Relaxed structures: In0.6875Ga0.3125As/In0.1875Al0.8125As0.8125P0.1875 on In0.5Al0.5As(001)

Each layer is strained to the substrate's lattice, and an alloy is one quasirandom cell.

Bulk In0.1875Al0.8125As0.8125P0.1875, strained in its (001) plane (13 Al, 13 As, 3 In and 3 P atoms), relaxed in r2SCAN+rVV10:
32
Lattice="8.3099 0 0 0 8.3099 0 0 0 11.0361" pbc="T T T"
Al 4.2 0.007 0.739
Al 4.166 4.147 0.702
In 8.3 4.156 0.681
In 8.269 8.309 0.724
As 2.178 0.005 2.142
P 6.13 0.006 2.147
As 2.164 4.144 2.171
As 6.144 4.145 2.175
Al 6.188 6.29 3.442
Al 2.07 2.048 3.519
Al 6.231 2.015 3.476
Al 2.116 6.254 3.486
P 8.292 1.963 4.746
As 8.293 6.344 4.746
As 4.166 2.063 4.867
As 4.168 6.247 4.874
Al 4.199 0.005 6.241
Al 8.264 0.042 6.195
In 8.299 4.115 6.162
Al 4.166 4.151 6.2
As 2.082 0.009 7.546
P 6.226 0.01 7.55
As 2.178 4.151 7.637
As 6.132 4.152 7.643
Al 6.188 2.019 8.906
Al 2.127 2.052 8.949
Al 2.122 6.262 8.94
Al 6.194 6.297 8.897
As 8.3 2.062 10.168
As 8.3 6.249 10.167
As 4.173 2.052 10.368
As 4.173 6.258 10.369

A superlattice of the two layers (19 Al, 43 As, 6 Ga, 23 In and 5 P atoms), relaxed in r2SCAN:
96
Lattice="8.3099 0 0 0 8.3099 0 0 0 34.655" pbc="T T T"
In 8.301 4.109 0.625
In 0.006 0.046 0.706
Ga 4.149 0.011 0.747
In 4.162 4.145 0.719
As 2.176 0.014 2.205
As 6.135 0.024 2.186
As 2.051 4.143 2.222
As 6.259 4.129 2.228
In 6.211 6.232 3.738
In 2.114 2.086 3.809
In 6.196 2.077 3.814
In 2.105 6.226 3.777
As 0.001 2.071 5.332
As 8.292 6.242 5.281
As 4.155 2.185 5.445
As 4.181 6.131 5.374
Ga 4.176 4.187 6.88
In 8.284 4.179 6.874
In 4.178 8.287 6.856
In 8.282 8.289 6.868
As 2.179 4.256 8.313
As 6.127 4.158 8.404
As 2.077 8.213 8.373
As 6.227 0.002 8.465
In 2.104 2.087 9.788
Ga 6.193 2.081 9.804
Ga 2.112 6.231 9.781
Ga 6.204 6.231 9.794
As 0.006 6.206 11.1
As 8.209 2.103 11.192
As 4.155 6.315 11.194
As 4.244 1.989 11.283
In 4.168 4.176 12.709
Ga 4.179 8.284 12.684
In 8.293 8.283 12.701
In 8.295 4.182 12.753
As 2.198 8.302 14.134
As 6.117 8.277 14.18
As 2.101 4.156 14.276
As 6.208 4.175 14.299
In 2.152 2.032 15.78
In 6.165 2.044 15.776
In 2.16 6.271 15.794
In 6.156 6.256 15.833
As 0 2.04 17.239
As 0.01 6.263 17.257
As 4.162 2.066 17.471
As 4.15 6.237 17.515
Al 4.198 0.013 18.846
In 8.274 0.001 18.842
In 0.008 4.148 18.765
Al 4.152 4.135 18.84
P 6.128 0.007 20.248
As 2.182 0.009 20.252
As 2.154 4.136 20.293
As 6.159 4.14 20.267
Al 6.19 6.287 21.531
Al 2.067 2.044 21.628
Al 6.234 2.014 21.571
Al 2.115 6.254 21.586
P 8.289 1.961 22.841
As 8.292 6.345 22.834
As 4.17 2.062 22.958
As 4.171 6.246 22.96
In 8.298 4.118 24.244
Al 4.201 0.004 24.322
Al 8.263 0.041 24.277
Al 4.167 4.151 24.278
As 2.081 0.008 25.619
P 6.228 0.009 25.624
As 2.18 4.151 25.707
As 6.13 4.152 25.715
Al 6.19 2.019 26.968
Al 2.126 2.053 27.012
Al 2.121 6.26 27.003
Al 6.195 6.297 26.959
As 8.298 2.075 28.227
As 8.298 6.237 28.222
As 4.174 2.047 28.42
As 4.174 6.265 28.42
Al 4.201 0.008 29.829
Al 4.171 4.15 29.765
In 8.292 4.159 29.793
In 8.27 8.309 29.791
As 2.166 0.006 31.212
P 6.143 0.007 31.219
As 2.19 4.149 31.236
As 6.115 4.15 31.267
Al 6.227 2.009 32.548
Al 2.123 6.253 32.547
Al 6.181 6.303 32.522
Al 2.074 2.056 32.57
P 8.303 2.053 33.766
As 8.302 6.256 33.782
As 4.155 1.971 33.919
As 4.159 6.339 33.94
